Relaxed structures from a DFT study of HfCp2Cl2 adsorbed on dried amorphous SiO2, with strained, exposed Si and 1.4 free OH per nm²

They can include metastable forms and reference structures, such as a clean host or a free molecule. Learned potentials proposed many of the starting structures, and made any amorphous part.

A slab (C10Cl2H18HfO58Si29), relaxed in r2SCAN+rVV10 with the first 34 atoms held:
118
Lattice="12.0481 0 0 -0.1842 12.0409 0 0 0 31" pbc="T T F"
H 6.495 8.504 5
H 1.397 2.37 5.221
H 5.891 4.253 5.189
H 11.44 11.547 5.236
O 0.269 11.591 5.618
O 0.771 2.226 5.933
O 8.161 3.645 6.092
H 10.633 4.226 6.212
Si 6.606 3.958 6.436
Si 6.571 8.685 6.449
Si 0.771 0.764 6.654
O 7.192 10.182 6.744
H 2.94 4.14 6.884
Si 9.444 3.98 7.027
O 5.941 2.668 7.147
O 7.549 7.546 7.092
O 5.076 8.57 7.086
O 2.237 0.405 7.21
O 6.488 5.182 7.481
O 9.145 0.083 7.704
O 11.695 0.874 7.784
O 9.067 5.368 7.81
O 3.884 10.753 7.875
O 9.703 2.679 7.951
Si 7.654 6.183 7.968
Si 7.948 10.878 8
Si 3.326 0.06 8.346
Si 10.2 1.178 8.301
Si 4.285 9.267 8.312
O 8.806 9.659 8.647
O 2.967 8.441 8.835
O 6.863 11.426 9.101
O 5.329 9.28 9.562
O 2.308 11.819 9.685
Si 2.917 4.266 8.364
O 3.002 5.862 8.515
Si 5.331 2.519 8.638
O 4.491 1.138 8.653
O 4.28 3.678 9.004
O 1.676 3.616 9.229
O 7.377 6.453 9.534
Si 2.88 7.031 9.592
O 6.572 2.714 9.657
O 10.351 1.046 9.902
Si 9.233 9.539 10.218
O 1.443 6.825 10.311
O 10.729 10.063 10.496
O 4.158 7.073 10.608
O 9.111 3.2 10.727
O 9.068 8.026 10.746
Si 7.129 11.589 10.674
Si 1.303 3.265 10.792
Si 7.611 2.575 10.877
Si 5.062 8.399 10.933
O 7.938 0.993 10.989
O 11.76 3.002 10.992
Si 7.78 7.072 10.966
Si 10.359 2.183 11.064
O 8.179 10.436 11.054
Si 2.068 0.283 11.171
O 2.118 1.922 11.249
O 6.492 7.918 11.526
O 0.351 11.902 11.48
O 5.844 11.573 11.649
O 1.704 4.593 11.687
Si 1.211 6.154 11.765
Si 11.424 10.656 11.845
O 4.235 9.284 11.992
O 8.165 5.956 12.054
O 6.986 3.095 12.253
O 11.734 6.199 12.318
O 2.872 11.614 12.258
O 0.368 9.472 12.367
O 10.096 1.492 12.512
O 1.99 7.214 12.758
O 10.252 11.099 12.876
Si 3.626 10.379 13.012
Si 6.127 11.921 13.241
Si 9.422 0.295 13.447
Si 1.257 8.564 13.367
O 7.745 11.546 13.453
O 6.168 1.399 13.737
Si 8.365 5.705 13.65
Si 7.334 2.7 13.825
Si 11.425 6.453 13.912
O 2.485 9.539 13.886
O 4.894 11 13.885
O 8.217 4.154 14.046
H 6.828 7.278 14.015
O 9.836 6.289 14.108
O 0.11 7.881 14.349
O 8.566 1.694 14.426
O 7.242 6.546 14.479
O 0.075 5.292 14.821
H 0.982 5.452 15.09
Cl 10.384 0.029 15.421
H 10.634 3.658 15.392
Cl 6.46 3.088 15.881
H 7.708 10.61 15.91
H 5.77 0.192 16.08
C 10.287 3.398 16.377
Hf 8.583 1.585 16.568
H 8.533 4.723 16.647
C 7.483 11.281 16.723
C 6.558 0.09 16.81
H 11.725 1.826 17.017
C 9.183 3.96 17.043
C 10.856 2.424 17.234
C 8.299 11.503 17.871
C 6.67 0.837 18.018
H 9.227 10.998 18.092
C 9.029 3.301 18.289
H 5.97 1.58 18.366
C 10.085 2.362 18.411
C 7.829 0.408 18.688
H 8.265 3.505 19.023
H 10.277 1.716 19.253
H 8.178 0.776 19.639

A slab (C10Cl2H18HfO58Si29), relaxed in r2SCAN+rVV10 with the first 34 atoms held:
118
Lattice="12.0481 0 0 -0.1842 12.0409 0 0 0 31" pbc="T T F"
H 6.495 8.504 5
H 1.397 2.37 5.221
H 5.891 4.253 5.189
H 11.44 11.547 5.236
O 0.269 11.591 5.618
O 0.771 2.226 5.933
O 8.161 3.645 6.092
H 10.633 4.226 6.212
Si 6.606 3.958 6.436
Si 6.571 8.685 6.449
Si 0.771 0.764 6.654
O 7.192 10.182 6.744
H 2.94 4.14 6.884
Si 9.444 3.98 7.027
O 5.941 2.668 7.147
O 7.549 7.546 7.092
O 5.076 8.57 7.086
O 2.237 0.405 7.21
O 6.488 5.182 7.481
O 9.145 0.083 7.704
O 11.695 0.874 7.784
O 9.067 5.368 7.81
O 3.884 10.753 7.875
O 9.703 2.679 7.951
Si 7.654 6.183 7.968
Si 7.948 10.878 8
Si 3.326 0.06 8.346
Si 10.2 1.178 8.301
Si 4.285 9.267 8.312
O 8.806 9.659 8.647
O 2.967 8.441 8.835
O 6.863 11.426 9.101
O 5.329 9.28 9.562
O 2.308 11.819 9.685
Si 2.914 4.265 8.365
O 2.999 5.862 8.516
Si 5.33 2.519 8.638
O 4.492 1.138 8.653
O 4.277 3.677 9.003
O 1.673 3.615 9.23
O 7.377 6.454 9.534
Si 2.879 7.03 9.593
O 6.572 2.718 9.655
O 10.347 1.046 9.902
Si 9.233 9.54 10.219
O 1.442 6.825 10.313
O 10.729 10.062 10.502
O 4.158 7.071 10.606
O 9.11 3.2 10.729
O 9.066 8.027 10.746
Si 7.129 11.59 10.673
Si 1.301 3.263 10.793
Si 7.607 2.58 10.878
Si 5.061 8.398 10.933
O 7.929 0.997 10.993
O 11.758 2.998 10.995
Si 7.778 7.072 10.966
Si 10.356 2.181 11.067
O 8.184 10.443 11.054
Si 2.067 0.282 11.172
O 2.117 1.921 11.249
O 6.491 7.92 11.526
O 0.351 11.899 11.482
O 5.842 11.564 11.646
O 1.702 4.591 11.687
Si 1.21 6.153 11.766
Si 11.423 10.654 11.852
O 4.232 9.28 11.991
O 8.162 5.955 12.051
O 6.979 3.107 12.25
O 11.733 6.195 12.321
O 2.87 11.612 12.258
O 0.364 9.469 12.376
O 10.089 1.491 12.515
O 1.99 7.211 12.759
O 10.254 11.1 12.886
Si 3.624 10.376 13.011
Si 6.125 11.919 13.235
Si 1.257 8.559 13.372
Si 9.418 0.292 13.451
O 7.742 11.544 13.452
Si 8.363 5.703 13.647
O 6.165 1.399 13.723
Si 7.329 2.704 13.819
Si 11.419 6.45 13.914
O 2.485 9.536 13.888
O 4.893 10.998 13.883
O 8.227 4.151 14.04
H 6.832 7.281 14.031
O 9.828 6.303 14.105
O 8.553 1.695 14.431
O 0.113 7.872 14.355
O 7.23 6.53 14.477
O 0.05 5.279 14.826
H 0.96 5.424 15.092
Cl 10.361 0.027 15.436
H 10.693 3.594 15.47
Cl 6.438 3.104 15.859
H 7.668 10.607 15.88
H 5.729 0.195 16.015
C 10.291 3.35 16.439
Hf 8.538 1.575 16.57
H 8.555 4.715 16.605
C 7.427 11.276 16.692
C 6.502 0.086 16.759
C 9.168 3.944 17.043
H 11.659 1.751 17.169
C 10.794 2.373 17.336
C 8.217 11.488 17.86
C 6.588 0.826 17.973
H 9.138 10.979 18.099
H 5.882 1.569 18.308
C 8.938 3.305 18.288
C 9.968 2.349 18.477
C 7.729 0.389 18.668
H 8.142 3.535 18.981
H 10.106 1.713 19.337
H 8.053 0.749 19.631

A slab (C10Cl2H18HfO58Si29), relaxed in r2SCAN+rVV10 with the first 34 atoms held:
118
Lattice="12.0481 0 0 -0.1842 12.0409 0 0 0 31" pbc="T T F"
H 6.495 8.504 5
H 1.397 2.37 5.221
H 5.891 4.253 5.189
H 11.44 11.547 5.236
O 0.269 11.591 5.618
O 0.771 2.226 5.933
O 8.161 3.645 6.092
H 10.633 4.226 6.212
Si 6.606 3.958 6.436
Si 6.571 8.685 6.449
Si 0.771 0.764 6.654
O 7.192 10.182 6.744
H 2.94 4.14 6.884
Si 9.444 3.98 7.027
O 5.941 2.668 7.147
O 7.549 7.546 7.092
O 5.076 8.57 7.086
O 2.237 0.405 7.21
O 6.488 5.182 7.481
O 9.145 0.083 7.704
O 11.695 0.874 7.784
O 9.067 5.368 7.81
O 3.884 10.753 7.875
O 9.703 2.679 7.951
Si 7.654 6.183 7.968
Si 7.948 10.878 8
Si 3.326 0.06 8.346
Si 10.2 1.178 8.301
Si 4.285 9.267 8.312
O 8.806 9.659 8.647
O 2.967 8.441 8.835
O 6.863 11.426 9.101
O 5.329 9.28 9.562
O 2.308 11.819 9.685
Si 2.973 4.294 8.357
O 3.048 5.886 8.529
Si 5.342 2.509 8.637
O 4.482 1.145 8.653
O 4.331 3.701 9.002
O 1.743 3.639 9.216
O 7.385 6.413 9.544
Si 2.863 7.044 9.612
O 6.585 2.653 9.66
O 10.465 1.073 9.87
O 1.414 6.807 10.307
Si 9.12 9.523 10.274
O 9.164 3.241 10.554
O 4.101 7.12 10.665
O 10.539 10.156 10.731
Si 7.079 11.618 10.68
Si 7.725 2.518 10.777
Si 1.363 3.317 10.771
O 9.024 7.991 10.774
O 8.111 0.939 10.852
Si 10.447 2.288 10.929
O 11.806 3.147 10.893
Si 7.742 7.01 11.003
Si 5.057 8.416 10.954
O 7.969 10.338 11.079
Si 2.036 0.289 11.165
O 2.096 1.932 11.241
O 6.461 7.87 11.519
O 0.324 11.903 11.504
O 5.802 11.897 11.647
O 1.765 4.62 11.698
Si 1.217 6.169 11.788
O 4.313 9.377 12.014
Si 11.348 10.749 12.015
O 8.078 5.872 12.101
O 7.217 2.947 12.219
O 10.209 1.579 12.341
O 2.838 11.636 12.255
O 11.753 6.132 12.386
O 0.24 9.542 12.561
O 1.963 7.296 12.723
Si 3.627 10.435 13.024
Si 9.345 0.501 13.245
O 10.281 11.317 13.156
Si 6.29 0.052 13.276
O 7.718 11.684 13.31
Si 1.222 8.584 13.43
H 3.719 2.012 13.677
Cl 4.685 4.877 13.737
Si 8.26 5.711 13.723
Si 7.557 2.64 13.787
O 2.49 9.561 13.883
O 4.869 11.16 13.87
O 6.28 1.538 13.985
Si 11.363 6.415 13.959
H 1.633 3.636 14.085
O 9.754 6.286 14.087
O 8.004 4.16 14.227
O 8.833 1.708 14.275
H 6.317 6.423 14.39
O 0.121 7.797 14.402
O 7.241 6.685 14.517
C 3.242 2.192 14.626
C 2.138 3.056 14.841
O -0.059 5.269 14.94
H 11.441 4.486 15.042
H 3.81 7.237 15.245
C 3.643 1.675 15.87
H 4.482 1.021 16.038
Hf 4.058 4.16 15.97
C 1.852 3.06 16.223
C 3.789 6.657 16.156
H 1.641 6.094 16.317
Cl 6.203 3.294 16.669
H 1.072 3.627 16.705
C 2.644 6.045 16.712
H 5.933 6.595 16.76
C 2.801 2.228 16.868
C 4.906 6.322 16.953
H 2.861 2.03 17.928
C 3.054 5.356 17.887
C 4.445 5.529 18.032
H 2.412 4.8 18.553
H 5.063 5.099 18.804

A slab (H8O58Si29), relaxed in r2SCAN+rVV10 with the first 34 atoms held:
95
Lattice="12.0481 0 0 -0.1842 12.0409 0 0 0 27" pbc="T T F"
H 6.495 8.504 5
H 1.397 2.37 5.221
H 5.891 4.253 5.189
H 11.44 11.547 5.236
O 0.269 11.591 5.618
O 0.771 2.226 5.933
O 8.161 3.645 6.092
H 10.633 4.226 6.212
Si 6.606 3.958 6.436
Si 6.571 8.685 6.449
Si 0.771 0.764 6.654
O 7.192 10.182 6.744
H 2.94 4.14 6.884
Si 9.444 3.98 7.027
O 5.941 2.668 7.147
O 7.549 7.546 7.092
O 5.076 8.57 7.086
O 2.237 0.405 7.21
O 6.488 5.182 7.481
O 9.145 0.083 7.704
O 11.695 0.874 7.784
O 9.067 5.368 7.81
O 3.884 10.753 7.875
O 9.703 2.679 7.951
Si 7.654 6.183 7.968
Si 7.948 10.878 8
Si 3.326 0.06 8.346
Si 10.2 1.178 8.301
Si 4.285 9.267 8.312
O 8.806 9.659 8.647
O 2.967 8.441 8.835
O 6.863 11.426 9.101
O 5.329 9.28 9.562
O 2.308 11.819 9.685
Si 2.979 4.293 8.356
O 3.066 5.886 8.525
Si 5.342 2.505 8.634
O 4.484 1.142 8.651
O 4.337 3.698 9.005
O 1.748 3.639 9.208
O 6.596 2.641 9.644
O 7.393 6.403 9.552
Si 2.864 7.042 9.605
O 10.462 1.074 9.869
O 1.407 6.804 10.281
Si 9.111 9.525 10.276
O 9.171 3.242 10.545
O 4.099 7.122 10.666
O 10.527 10.163 10.723
Si 7.07 11.621 10.682
Si 7.734 2.517 10.759
Si 1.37 3.32 10.766
O 9.015 7.995 10.784
O 8.113 0.937 10.865
Si 10.458 2.294 10.924
O 11.811 3.156 10.875
Si 7.74 7.005 11.013
Si 5.053 8.419 10.955
O 7.956 10.337 11.084
Si 2.03 0.292 11.162
O 2.093 1.931 11.231
O 6.458 7.871 11.524
O 0.315 11.906 11.498
O 5.792 11.918 11.644
O 1.783 4.628 11.678
Si 1.205 6.166 11.762
O 4.315 9.385 12.012
Si 11.336 10.755 12.008
O 8.068 5.895 12.146
O 7.212 2.976 12.19
O 10.219 1.581 12.333
O 2.827 11.636 12.254
O 11.742 6.12 12.351
O 0.22 9.546 12.557
O 1.946 7.296 12.698
Si 3.612 10.435 13.022
O 10.253 11.319 13.141
Si 9.33 0.517 13.225
Si 6.261 0.076 13.278
O 7.693 11.703 13.32
Si 1.202 8.578 13.416
Si 7.533 2.648 13.75
Si 8.26 5.686 13.766
Si 11.403 6.347 13.949
O 2.471 9.557 13.866
O 4.856 11.166 13.865
O 6.253 1.573 13.982
O 9.798 6.159 14.098
O 8.814 1.74 14.235
O 7.841 4.169 14.277
O 0.101 7.781 14.378
H 7.32 7.574 14.508
O 7.24 6.623 14.602
O 0.005 5.177 14.865
H 0.842 5.358 15.295
